Relaxed crystal structures

AgAs3 (R-3m), relaxed in r2SCAN+rVV10:
{"group": "R-3m", "cell": {"a": 3.716, "c": 19.44}, "sites": [["Ag", "3a", 0, 0, 0], ["As", "3b", 0, 0, 0.5], ["As", "6c", 0, 0, 0.2474]]}

AuBi3 (R-3m), relaxed in r2SCAN+rVV10:
{"group": "R-3m", "cell": {"a": 4.379, "c": 20.935}, "sites": [["Au", "3a", 0, 0, 0], ["Bi", "3b", 0, 0, 0.5], ["Bi", "6c", 0, 0, 0.2627]]}
